Relaxed structures from a DFT study of these cases:
- a 2-atom Ag cluster on TiN(111), with a full layer of NH in the places of the next N
- a single Ag adatom on TiN(111), with a full layer of NH in the places of the next N
- a 3-atom Ag cluster on TiN(111), with a full layer of NH in the places of the next N
- a 4-atom Ag cluster on TiN(111), with a full layer of NH in the places of the next N
- a 5-atom Ag cluster on TiN(111), with a full layer of NH in the places of the next N
- a 6-atom Ag cluster on TiN(111), with a full layer of NH in the places of the next N

They can include metastable forms and reference structures, such as a clean host or a free molecule. Learned potentials proposed many of the starting structures, and made any amorphous part.

A slab (Ag2H12N48O12Ti48), relaxed in r2SCAN+rVV10 with the first 48 atoms held:
122
Lattice="10.3475 0 0 -5.1737 8.9612 0 0 0 28.9" pbc="T T F"
O 1.725 0 2
O 6.898 0 2
O -0.862 1.494 2
O 4.311 1.494 2
O 1.725 2.987 2
O 6.898 2.987 2
O -0.862 4.481 2
O 4.311 4.481 2
O -3.449 5.974 2
O 1.725 5.974 2
O -0.862 7.468 2
O 4.311 7.468 2
Ti 3.449 0 2.95
Ti 8.623 0 2.95
Ti 0.862 1.494 2.95
Ti 6.036 1.494 2.95
Ti -1.725 2.987 2.95
Ti 3.449 2.987 2.95
Ti 0.862 4.481 2.95
Ti 6.036 4.481 2.95
Ti -1.725 5.974 2.95
Ti 3.449 5.974 2.95
Ti -4.312 7.468 2.95
Ti 0.862 7.468 2.95
N 0 0 4.17
N 5.174 0 4.17
N 2.587 1.494 4.17
N 7.761 1.494 4.17
N 0 2.987 4.17
N 5.174 2.987 4.17
N -2.587 4.481 4.17
N 2.587 4.481 4.17
N 0 5.974 4.17
N 5.174 5.974 4.17
N -2.587 7.468 4.17
N 2.587 7.468 4.17
Ti 1.725 0 5.389
Ti 6.898 0 5.389
Ti -0.862 1.494 5.389
Ti 4.311 1.494 5.389
Ti 1.725 2.987 5.389
Ti 6.898 2.987 5.389
Ti -0.862 4.481 5.389
Ti 4.311 4.481 5.389
Ti -3.449 5.974 5.389
Ti 1.725 5.974 5.389
Ti -0.862 7.468 5.389
Ti 4.311 7.468 5.389
N 3.45 0 6.608
N 8.624 0 6.603
N 0.865 1.493 6.606
N 6.034 1.493 6.606
N -1.725 2.987 6.603
N 3.448 2.987 6.606
N 0.861 4.482 6.604
N 6.035 4.48 6.604
N -1.726 5.975 6.606
N 3.449 5.975 6.603
N -4.309 7.468 6.606
N 0.861 7.469 6.606
Ti 5.169 0 7.832
Ti 10.345 0 7.822
Ti 2.591 1.49 7.831
Ti 7.766 1.49 7.817
Ti 0 2.991 7.816
Ti 5.173 2.987 7.826
Ti 2.582 4.485 7.819
Ti 7.755 4.476 7.819
Ti -0.001 5.974 7.827
Ti 5.173 5.971 7.816
Ti -2.583 7.471 7.831
Ti 2.592 7.471 7.817
N 6.904 0 9.039
N 9.484 1.493 9.043
N 1.722 2.991 9.04
N 6.899 2.99 9.042
N -0.862 4.479 9.044
N 4.312 4.483 9.043
N 1.725 5.972 9.043
N 6.895 5.971 9.04
N 4.31 7.469 9.043
N 1.738 0 9.055
N 4.307 1.488 9.057
N -0.867 7.474 9.058
Ti 6.036 1.513 10.25
Ti 3.459 0 10.341
Ti 8.612 0.001 10.292
Ti 0.855 1.488 10.263
Ti 3.456 2.99 10.269
Ti 8.62 2.988 10.27
Ti 0.863 4.472 10.291
Ti 6.037 4.491 10.29
Ti -1.718 5.972 10.269
Ti 3.446 5.975 10.27
Ti 0.862 7.45 10.251
Ti 6.029 7.474 10.262
N 10.343 0 11.341
N 7.753 1.492 11.349
N 0 2.983 11.346
N 5.176 2.995 11.341
N -2.587 4.483 11.347
N 2.587 4.479 11.347
N 0.002 5.967 11.341
N 5.174 5.98 11.346
N 2.579 7.47 11.349
N 5.198 0 11.389
N 2.573 1.513 11.357
N -2.601 7.448 11.357
H 5.722 0.006 12.267
H 0.044 -0.001 12.356
H 7.772 1.528 12.363
H 2.422 1.683 12.352
H -0.012 2.972 12.361
H 5.159 2.952 12.356
H -2.576 4.481 12.362
H 2.598 4.48 12.361
H -0.015 6.009 12.356
H 5.161 5.989 12.361
H -2.759 7.273 12.35
H 2.598 7.435 12.363
Ag -1.444 8.951 13.315
Ag -2.281 8.954 15.707

A slab (Ag2H12N48O12Ti48), relaxed in RPBE with the first 48 atoms held:
122
Lattice="10.3475 0 0 -5.1737 8.9612 0 0 0 28.9" pbc="T T F"
O 1.725 0 2
O 6.898 0 2
O -0.862 1.494 2
O 4.311 1.494 2
O 1.725 2.987 2
O 6.898 2.987 2
O -0.862 4.481 2
O 4.311 4.481 2
O -3.449 5.974 2
O 1.725 5.974 2
O -0.862 7.468 2
O 4.311 7.468 2
Ti 3.449 0 2.95
Ti 8.623 0 2.95
Ti 0.862 1.494 2.95
Ti 6.036 1.494 2.95
Ti -1.725 2.987 2.95
Ti 3.449 2.987 2.95
Ti 0.862 4.481 2.95
Ti 6.036 4.481 2.95
Ti -1.725 5.974 2.95
Ti 3.449 5.974 2.95
Ti -4.312 7.468 2.95
Ti 0.862 7.468 2.95
N 0 0 4.17
N 5.174 0 4.17
N 2.587 1.494 4.17
N 7.761 1.494 4.17
N 0 2.987 4.17
N 5.174 2.987 4.17
N -2.587 4.481 4.17
N 2.587 4.481 4.17
N 0 5.974 4.17
N 5.174 5.974 4.17
N -2.587 7.468 4.17
N 2.587 7.468 4.17
Ti 1.725 0 5.389
Ti 6.898 0 5.389
Ti -0.862 1.494 5.389
Ti 4.311 1.494 5.389
Ti 1.725 2.987 5.389
Ti 6.898 2.987 5.389
Ti -0.862 4.481 5.389
Ti 4.311 4.481 5.389
Ti -3.449 5.974 5.389
Ti 1.725 5.974 5.389
Ti -0.862 7.468 5.389
Ti 4.311 7.468 5.389
N 3.449 0 6.639
N 8.623 0 6.64
N 0.862 1.494 6.639
N 6.036 1.493 6.639
N -1.725 2.987 6.64
N 3.449 2.987 6.638
N 0.862 4.481 6.639
N 6.036 4.481 6.639
N -1.725 5.974 6.64
N 3.449 5.974 6.639
N -4.311 7.468 6.64
N 0.862 7.467 6.639
Ti 0 0.002 7.882
Ti 5.174 0 7.879
Ti 2.587 1.493 7.879
Ti 7.76 1.493 7.881
Ti -0.001 2.987 7.882
Ti 5.173 2.987 7.878
Ti -2.587 4.481 7.882
Ti 2.586 4.481 7.879
Ti 0.001 5.973 7.881
Ti 5.174 5.974 7.881
Ti -2.586 7.469 7.881
Ti 2.588 7.467 7.881
N 1.724 -0.001 9.123
N 6.899 0 9.121
N -0.862 1.493 9.124
N 4.312 1.493 9.119
N 1.724 2.987 9.12
N 6.899 2.987 9.121
N -0.862 4.481 9.123
N 4.312 4.481 9.119
N -3.449 5.974 9.122
N 1.724 5.975 9.122
N -0.863 7.468 9.122
N 4.311 7.467 9.122
Ti 3.447 0.002 10.375
Ti 8.623 0.001 10.378
Ti 0.866 1.492 10.375
Ti 6.034 1.496 10.37
Ti -1.72 2.986 10.379
Ti 3.45 2.987 10.365
Ti 0.865 4.481 10.374
Ti 6.035 4.476 10.375
Ti -1.725 5.972 10.376
Ti 3.446 5.972 10.376
Ti 0.86 7.471 10.374
Ti 6.035 7.464 10.375
N 5.173 0.002 11.469
N 2.587 1.494 11.468
N 7.762 1.493 11.47
N 0.002 2.988 11.47
N 5.174 2.987 11.466
N -2.587 4.48 11.471
N 2.587 4.481 11.467
N 0 5.975 11.47
N 5.173 5.972 11.469
N -2.587 7.466 11.47
N 2.587 7.468 11.47
N -5.173 8.959 11.469
H 0.004 0.002 12.49
H 5.167 0.018 12.49
H 2.613 1.522 12.489
H 7.74 1.498 12.49
H 0.024 2.988 12.491
H 5.139 2.985 12.49
H 2.607 4.453 12.49
H 7.75 4.476 12.491
H 0.006 5.973 12.49
H 5.165 5.957 12.489
H -2.589 7.474 12.49
H 2.584 7.46 12.49
Ag 4.978 2.567 15.51
Ag 2.524 3.509 15.507

A slab (Ag2H12N48O12Ti48), relaxed in PBEsol with the first 48 atoms held:
122
Lattice="10.3475 0 0 -5.1737 8.9612 0 0 0 28.9" pbc="T T F"
O 1.725 0 2
O 6.898 0 2
O -0.862 1.494 2
O 4.311 1.494 2
O 1.725 2.987 2
O 6.898 2.987 2
O -0.862 4.481 2
O 4.311 4.481 2
O -3.449 5.974 2
O 1.725 5.974 2
O -0.862 7.468 2
O 4.311 7.468 2
Ti 3.449 0 2.95
Ti 8.623 0 2.95
Ti 0.862 1.494 2.95
Ti 6.036 1.494 2.95
Ti -1.725 2.987 2.95
Ti 3.449 2.987 2.95
Ti 0.862 4.481 2.95
Ti 6.036 4.481 2.95
Ti -1.725 5.974 2.95
Ti 3.449 5.974 2.95
Ti -4.312 7.468 2.95
Ti 0.862 7.468 2.95
N 0 0 4.17
N 5.174 0 4.17
N 2.587 1.494 4.17
N 7.761 1.494 4.17
N 0 2.987 4.17
N 5.174 2.987 4.17
N -2.587 4.481 4.17
N 2.587 4.481 4.17
N 0 5.974 4.17
N 5.174 5.974 4.17
N -2.587 7.468 4.17
N 2.587 7.468 4.17
Ti 1.725 0 5.389
Ti 6.898 0 5.389
Ti -0.862 1.494 5.389
Ti 4.311 1.494 5.389
Ti 1.725 2.987 5.389
Ti 6.898 2.987 5.389
Ti -0.862 4.481 5.389
Ti 4.311 4.481 5.389
Ti -3.449 5.974 5.389
Ti 1.725 5.974 5.389
Ti -0.862 7.468 5.389
Ti 4.311 7.468 5.389
N 3.45 -0.001 6.59
N 8.622 0 6.593
N 0.861 1.494 6.59
N 6.036 1.493 6.591
N 3.449 2.987 6.59
N 8.621 2.987 6.593
N 0.862 4.481 6.591
N 6.036 4.482 6.592
N -1.724 5.974 6.593
N 3.45 5.975 6.592
N -4.311 7.468 6.593
N 0.863 7.467 6.593
Ti -0.001 0.003 7.8
Ti 2.585 1.492 7.794
Ti 7.757 1.493 7.802
Ti -0.003 2.987 7.799
Ti 5.175 2.989 7.796
Ti 2.587 4.482 7.796
Ti 7.759 4.481 7.803
Ti 0.001 5.971 7.802
Ti 5.174 5.975 7.803
Ti -2.584 7.468 7.8
Ti 2.588 7.467 7.803
Ti 0.001 8.959 7.799
N 4.314 1.492 9.004
N 9.485 1.492 9.014
N 1.722 2.988 9.004
N 6.901 2.989 9.014
N -0.864 4.482 9.014
N 4.314 4.485 9.009
N 1.724 5.978 9.014
N 6.897 5.972 9.017
N -0.863 7.467 9.016
N 4.31 7.466 9.017
N -3.451 8.958 9.012
N 1.726 8.96 9.015
Ti 3.446 0.005 10.231
Ti 8.623 0 10.239
Ti 0.869 1.494 10.231
Ti 6.033 1.498 10.23
Ti -1.717 2.986 10.238
Ti 3.448 2.985 10.209
Ti 0.867 4.479 10.229
Ti 6.032 4.471 10.244
Ti -1.725 5.974 10.239
Ti 3.443 5.968 10.241
Ti 0.857 7.474 10.241
Ti 6.034 7.465 10.237
N 0.001 0 11.302
N 5.172 0.009 11.307
N 2.588 1.493 11.287
N 7.763 1.494 11.302
N 0.009 2.99 11.307
N 5.171 2.983 11.3
N -2.585 4.48 11.305
N 2.585 4.479 11.296
N 0 5.976 11.303
N 5.172 5.972 11.304
N -2.588 7.468 11.302
N 2.586 7.469 11.305
H 0.026 0.025 12.325
H 5.135 0.059 12.333
H 7.739 1.504 12.326
H 2.63 1.569 12.32
H 5.067 2.944 12.334
H 0.053 2.977 12.339
H 2.607 4.381 12.329
H 7.757 4.467 12.329
H 5.159 5.949 12.327
H 0.023 5.951 12.327
H -2.579 7.503 12.324
H 2.583 7.455 12.328
Ag 1.843 3.134 14.195
Ag 4.157 2.043 14.341

A slab (Ag2H12N48O12Ti48), relaxed in RPBE with the first 48 atoms held:
122
Lattice="10.3475 0 0 -5.1737 8.9612 0 0 0 28.9" pbc="T T F"
O 1.725 0 2
O 6.898 0 2
O -0.862 1.494 2
O 4.311 1.494 2
O 1.725 2.987 2
O 6.898 2.987 2
O -0.862 4.481 2
O 4.311 4.481 2
O -3.449 5.974 2
O 1.725 5.974 2
O -0.862 7.468 2
O 4.311 7.468 2
Ti 3.449 0 2.95
Ti 8.623 0 2.95
Ti 0.862 1.494 2.95
Ti 6.036 1.494 2.95
Ti -1.725 2.987 2.95
Ti 3.449 2.987 2.95
Ti 0.862 4.481 2.95
Ti 6.036 4.481 2.95
Ti -1.725 5.974 2.95
Ti 3.449 5.974 2.95
Ti -4.312 7.468 2.95
Ti 0.862 7.468 2.95
N 0 0 4.17
N 5.174 0 4.17
N 2.587 1.494 4.17
N 7.761 1.494 4.17
N 0 2.987 4.17
N 5.174 2.987 4.17
N -2.587 4.481 4.17
N 2.587 4.481 4.17
N 0 5.974 4.17
N 5.174 5.974 4.17
N -2.587 7.468 4.17
N 2.587 7.468 4.17
Ti 1.725 0 5.389
Ti 6.898 0 5.389
Ti -0.862 1.494 5.389
Ti 4.311 1.494 5.389
Ti 1.725 2.987 5.389
Ti 6.898 2.987 5.389
Ti -0.862 4.481 5.389
Ti 4.311 4.481 5.389
Ti -3.449 5.974 5.389
Ti 1.725 5.974 5.389
Ti -0.862 7.468 5.389
Ti 4.311 7.468 5.389
N 3.448 0.002 6.64
N 8.624 0 6.64
N 0.863 1.494 6.641
N 6.037 1.494 6.637
N -1.723 2.987 6.64
N 3.448 2.986 6.64
N 0.862 4.479 6.64
N 6.036 4.481 6.638
N -1.725 5.975 6.637
N 3.449 5.974 6.638
N -4.312 7.469 6.64
N 0.862 7.468 6.638
Ti 0.003 0.005 7.889
Ti 5.177 0.003 7.879
Ti 2.581 1.494 7.889
Ti 7.76 1.494 7.88
Ti 0.002 2.983 7.886
Ti 5.177 2.986 7.878
Ti -2.586 4.484 7.877
Ti 2.586 4.481 7.881
Ti -0.004 5.975 7.877
Ti 5.17 5.973 7.879
Ti -2.586 7.467 7.881
Ti 2.587 7.465 7.878
N 1.721 0.007 9.133
N 6.897 0.001 9.119
N -0.855 1.494 9.131
N 4.314 1.494 9.117
N 1.72 2.981 9.131
N 6.897 2.987 9.118
N -0.864 4.483 9.117
N 4.312 4.482 9.119
N -3.448 5.974 9.119
N 1.725 5.976 9.118
N -0.863 7.467 9.119
N 4.31 7.466 9.117
Ti 8.613 0.003 10.357
Ti 0.861 1.497 10.437
Ti 6.03 1.493 10.382
Ti 3.452 2.998 10.357
Ti 8.615 2.983 10.356
Ti 0.87 4.485 10.356
Ti 6.038 4.481 10.367
Ti -1.722 5.97 10.38
Ti 3.452 5.979 10.382
Ti -4.306 7.465 10.361
Ti 0.86 7.466 10.367
Ti -1.725 8.955 10.36
N 5.17 0.001 11.469
N 2.599 1.495 11.485
N 7.753 1.494 11.463
N -0.006 2.998 11.482
N 5.171 2.988 11.469
N -2.586 4.479 11.468
N 2.59 4.488 11.463
N 0.001 5.973 11.468
N 5.175 5.978 11.469
N -2.584 7.463 11.463
N 2.587 7.471 11.468
N 5.166 8.951 11.484
H 2.818 1.503 12.485
H 7.782 1.496 12.484
H 5.178 3.004 12.489
H -0.112 3.178 12.485
H 2.576 4.464 12.483
H 7.752 4.472 12.489
H 0.01 5.976 12.489
H 5.187 5.967 12.489
H -2.593 7.479 12.484
H 2.571 7.472 12.489
H 5.052 8.777 12.487
H 0 8.945 12.489
Ag 0.871 1.515 13.997
Ag 0.703 1.748 16.586

A slab (Ag2H12N48O12Ti48), relaxed in PBEsol with the first 48 atoms held:
122
Lattice="10.3475 0 0 -5.1737 8.9612 0 0 0 28.9" pbc="T T F"
O 1.725 0 2
O 6.898 0 2
O -0.862 1.494 2
O 4.311 1.494 2
O 1.725 2.987 2
O 6.898 2.987 2
O -0.862 4.481 2
O 4.311 4.481 2
O -3.449 5.974 2
O 1.725 5.974 2
O -0.862 7.468 2
O 4.311 7.468 2
Ti 3.449 0 2.95
Ti 8.623 0 2.95
Ti 0.862 1.494 2.95
Ti 6.036 1.494 2.95
Ti -1.725 2.987 2.95
Ti 3.449 2.987 2.95
Ti 0.862 4.481 2.95
Ti 6.036 4.481 2.95
Ti -1.725 5.974 2.95
Ti 3.449 5.974 2.95
Ti -4.312 7.468 2.95
Ti 0.862 7.468 2.95
N 0 0 4.17
N 5.174 0 4.17
N 2.587 1.494 4.17
N 7.761 1.494 4.17
N 0 2.987 4.17
N 5.174 2.987 4.17
N -2.587 4.481 4.17
N 2.587 4.481 4.17
N 0 5.974 4.17
N 5.174 5.974 4.17
N -2.587 7.468 4.17
N 2.587 7.468 4.17
Ti 1.725 0 5.389
Ti 6.898 0 5.389
Ti -0.862 1.494 5.389
Ti 4.311 1.494 5.389
Ti 1.725 2.987 5.389
Ti 6.898 2.987 5.389
Ti -0.862 4.481 5.389
Ti 4.311 4.481 5.389
Ti -3.449 5.974 5.389
Ti 1.725 5.974 5.389
Ti -0.862 7.468 5.389
Ti 4.311 7.468 5.389
N 3.447 0.002 6.593
N 8.624 -0.001 6.593
N 0.862 1.494 6.595
N 6.037 1.493 6.591
N -1.723 2.986 6.593
N 3.449 2.986 6.593
N 0.862 4.479 6.593
N 6.037 4.48 6.591
N -1.725 5.976 6.59
N 3.449 5.973 6.591
N -4.312 7.471 6.593
N 0.862 7.467 6.59
Ti 0.001 0.005 7.809
Ti 5.175 0 7.795
Ti 2.582 1.495 7.809
Ti 7.762 1.492 7.805
Ti 0.002 2.983 7.81
Ti 5.179 2.985 7.798
Ti -2.586 4.485 7.797
Ti 2.587 4.478 7.805
Ti -0.005 5.976 7.797
Ti 5.172 5.973 7.795
Ti -2.586 7.467 7.8
Ti 2.585 7.462 7.798
N 1.716 0.014 9.024
N -0.855 1.493 9.025
N 4.315 1.492 9.008
N 1.722 2.98 9.025
N 6.896 2.986 9.009
N -0.864 4.484 9.008
N 4.314 4.481 9.011
N -3.447 5.973 9.011
N 1.727 5.975 9.009
N -0.863 7.465 9.011
N 4.311 7.464 9.008
N 1.723 8.96 9.011
Ti 8.62 0.003 10.226
Ti 6.03 1.488 10.242
Ti 3.449 2.992 10.226
Ti 8.605 2.977 10.204
Ti 0.881 4.491 10.204
Ti 6.038 4.477 10.225
Ti -1.72 5.967 10.245
Ti 3.457 5.977 10.242
Ti -4.304 7.465 10.218
Ti 0.865 7.465 10.225
Ti -1.725 8.953 10.218
Ti 0.856 1.505 10.296
N 2.614 1.49 11.312
N 7.752 1.49 11.297
N 5.175 2.985 11.302
N -2.581 4.474 11.306
N 2.594 4.486 11.297
N 0.003 5.965 11.306
N 5.178 5.974 11.301
N -2.584 7.463 11.299
N 2.588 7.466 11.302
N 5.164 8.936 11.312
N -0.002 8.957 11.301
N -0.013 3.01 11.363
H -0.312 3.534 12.204
H 2.784 1.435 12.329
H 7.809 1.498 12.32
H 5.165 2.991 12.325
H 2.558 4.441 12.32
H 7.715 4.475 12.328
H 0.027 6.011 12.328
H 5.19 5.973 12.325
H -2.612 7.513 12.322
H 2.587 7.477 12.325
H 5.125 8.759 12.329
H -0.008 8.946 12.324
Ag 0.679 1.807 13.229
Ag 1.156 0.995 15.575

A slab (Ag3H12N48O12Ti48), relaxed in r2SCAN+rVV10 with the first 48 atoms held:
123
Lattice="10.3475 0 0 -5.1737 8.9612 0 0 0 28.9" pbc="T T F"
O 1.725 0 2
O 6.898 0 2
O -0.862 1.494 2
O 4.311 1.494 2
O 1.725 2.987 2
O 6.898 2.987 2
O -0.862 4.481 2
O 4.311 4.481 2
O -3.449 5.974 2
O 1.725 5.974 2
O -0.862 7.468 2
O 4.311 7.468 2
Ti 3.449 0 2.95
Ti 8.623 0 2.95
Ti 0.862 1.494 2.95
Ti 6.036 1.494 2.95
Ti -1.725 2.987 2.95
Ti 3.449 2.987 2.95
Ti 0.862 4.481 2.95
Ti 6.036 4.481 2.95
Ti -1.725 5.974 2.95
Ti 3.449 5.974 2.95
Ti -4.312 7.468 2.95
Ti 0.862 7.468 2.95
N 0 0 4.17
N 5.174 0 4.17
N 2.587 1.494 4.17
N 7.761 1.494 4.17
N 0 2.987 4.17
N 5.174 2.987 4.17
N -2.587 4.481 4.17
N 2.587 4.481 4.17
N 0 5.974 4.17
N 5.174 5.974 4.17
N -2.587 7.468 4.17
N 2.587 7.468 4.17
Ti 1.725 0 5.389
Ti 6.898 0 5.389
Ti -0.862 1.494 5.389
Ti 4.311 1.494 5.389
Ti 1.725 2.987 5.389
Ti 6.898 2.987 5.389
Ti -0.862 4.481 5.389
Ti 4.311 4.481 5.389
Ti -3.449 5.974 5.389
Ti 1.725 5.974 5.389
Ti -0.862 7.468 5.389
Ti 4.311 7.468 5.389
N 3.45 0.001 6.607
N 8.624 0.001 6.607
N 0.863 1.495 6.607
N 6.037 1.492 6.607
N -1.724 2.986 6.606
N 3.45 2.986 6.605
N 0.861 4.48 6.605
N 6.036 4.479 6.604
N -1.726 5.975 6.603
N 3.448 5.975 6.602
N -4.311 7.47 6.604
N 0.862 7.468 6.605
Ti 0.003 0.003 7.821
Ti 5.176 -0.001 7.824
Ti 2.59 1.495 7.824
Ti 7.764 1.493 7.826
Ti -0.002 2.987 7.821
Ti 5.174 2.983 7.817
Ti -2.585 4.479 7.814
Ti 2.586 4.479 7.812
Ti -0.007 5.975 7.813
Ti 5.171 5.976 7.806
Ti -2.586 7.468 7.819
Ti 2.586 7.468 7.817
N 1.725 0.002 9.047
N 1.726 2.984 9.044
N 6.9 2.984 9.042
N -0.864 4.48 9.043
N 4.309 4.478 9.034
N -3.444 5.976 9.031
N 1.727 5.976 9.033
N -0.863 7.469 9.047
N 4.31 7.47 9.04
N 6.898 0.002 9.051
N 4.309 1.494 9.053
N 9.482 1.493 9.054
Ti 0.852 1.493 10.293
Ti 6.026 1.499 10.294
Ti -1.728 2.995 10.299
Ti 3.445 2.994 10.3
Ti 0.871 4.483 10.266
Ti 6.04 4.485 10.255
Ti -1.716 5.971 10.292
Ti 3.459 5.973 10.281
Ti 0.864 7.465 10.282
Ti 6.034 7.462 10.273
Ti -1.734 8.956 10.297
Ti 3.439 8.957 10.301
N 2.583 1.494 11.35
N 0.003 2.992 11.346
N 5.176 2.996 11.343
N 2.589 4.485 11.331
N 7.756 4.486 11.341
N 0.01 5.972 11.335
N 5.181 5.973 11.31
N -2.592 7.46 11.348
N 2.586 7.46 11.345
N -0.001 8.96 11.345
N 5.173 8.957 11.344
N 7.756 1.496 11.352
H 5.259 5.933 12.345
H 2.585 1.519 12.365
H 7.75 1.503 12.367
H 0.033 3.057 12.36
H 5.19 3.101 12.357
H 7.65 4.54 12.364
H 2.546 4.58 12.36
H 0.08 5.945 12.361
H 2.565 7.339 12.363
H -2.649 7.391 12.366
H 0.006 8.933 12.361
H 5.177 8.899 12.359
Ag 1.436 5.629 14.366
Ag 4.046 5.56 14.368
Ag 6.664 5.586 14.356

A slab (Ag3H12N48O12Ti48), relaxed in r2SCAN+rVV10 with the first 48 atoms held:
123
Lattice="10.3475 0 0 -5.1737 8.9612 0 0 0 28.9" pbc="T T F"
O 1.725 0 2
O 6.898 0 2
O -0.862 1.494 2
O 4.311 1.494 2
O 1.725 2.987 2
O 6.898 2.987 2
O -0.862 4.481 2
O 4.311 4.481 2
O -3.449 5.974 2
O 1.725 5.974 2
O -0.862 7.468 2
O 4.311 7.468 2
Ti 3.449 0 2.95
Ti 8.623 0 2.95
Ti 0.862 1.494 2.95
Ti 6.036 1.494 2.95
Ti -1.725 2.987 2.95
Ti 3.449 2.987 2.95
Ti 0.862 4.481 2.95
Ti 6.036 4.481 2.95
Ti -1.725 5.974 2.95
Ti 3.449 5.974 2.95
Ti -4.312 7.468 2.95
Ti 0.862 7.468 2.95
N 0 0 4.17
N 5.174 0 4.17
N 2.587 1.494 4.17
N 7.761 1.494 4.17
N 0 2.987 4.17
N 5.174 2.987 4.17
N -2.587 4.481 4.17
N 2.587 4.481 4.17
N 0 5.974 4.17
N 5.174 5.974 4.17
N -2.587 7.468 4.17
N 2.587 7.468 4.17
Ti 1.725 0 5.389
Ti 6.898 0 5.389
Ti -0.862 1.494 5.389
Ti 4.311 1.494 5.389
Ti 1.725 2.987 5.389
Ti 6.898 2.987 5.389
Ti -0.862 4.481 5.389
Ti 4.311 4.481 5.389
Ti -3.449 5.974 5.389
Ti 1.725 5.974 5.389
Ti -0.862 7.468 5.389
Ti 4.311 7.468 5.389
N 8.621 0 6.608
N 0.861 1.493 6.604
N 6.036 1.495 6.606
N 3.451 2.988 6.604
N 8.621 2.987 6.607
N 0.863 4.479 6.604
N 6.037 4.482 6.608
N -1.724 5.973 6.606
N 3.45 5.976 6.607
N -4.313 7.468 6.606
N 0.863 7.467 6.606
N -1.724 8.96 6.602
Ti 5.175 0 7.814
Ti 10.344 0 7.819
Ti 2.588 1.491 7.806
Ti 7.758 1.496 7.825
Ti -0.002 2.988 7.817
Ti 5.176 2.99 7.819
Ti -2.587 4.481 7.823
Ti 2.587 4.482 7.816
Ti 0.003 5.969 7.813
Ti 5.173 5.977 7.825
Ti -2.587 7.466 7.815
Ti 2.586 7.468 7.822
N 6.9 0.002 9.048
N 4.315 1.493 9.037
N 9.483 1.493 9.046
N 1.722 2.991 9.031
N -0.862 4.479 9.045
N 4.313 4.483 9.045
N 1.726 5.974 9.045
N 6.896 5.973 9.049
N -0.863 7.469 9.034
N -3.451 8.958 9.038
N 6.899 2.985 9.054
N 4.313 7.466 9.054
Ti 3.444 0.01 10.28
Ti 0.867 1.497 10.265
Ti 6.034 1.485 10.301
Ti -1.714 2.985 10.299
Ti 3.444 2.986 10.263
Ti 0.859 4.488 10.29
Ti 6.039 4.471 10.294
Ti -1.725 5.981 10.276
Ti 3.446 5.965 10.299
Ti -4.302 7.464 10.302
Ti 0.857 7.473 10.275
Ti 3.456 8.954 10.294
N 0.006 0.003 11.345
N 2.583 1.5 11.308
N 0.01 2.986 11.345
N 5.167 2.984 11.345
N -2.584 4.482 11.346
N 2.583 4.472 11.344
N -0.004 5.982 11.335
N -2.581 7.471 11.341
N 2.584 7.466 11.346
N -0.006 8.958 11.339
N 7.764 1.49 11.351
N 5.175 5.97 11.351
H 2.545 1.578 12.344
H 0.069 0.053 12.359
H 7.754 1.487 12.367
H 0.108 2.955 12.366
H 5.087 2.953 12.359
H 2.568 4.367 12.365
H -2.555 4.523 12.361
H -0.036 6.044 12.361
H 5.18 5.973 12.367
H -2.468 7.51 12.363
H 2.531 7.461 12.361
H -0.092 8.879 12.362
Ag 3.188 0.56 14.377
Ag 1.881 2.832 14.353
Ag -0.695 7.252 14.36
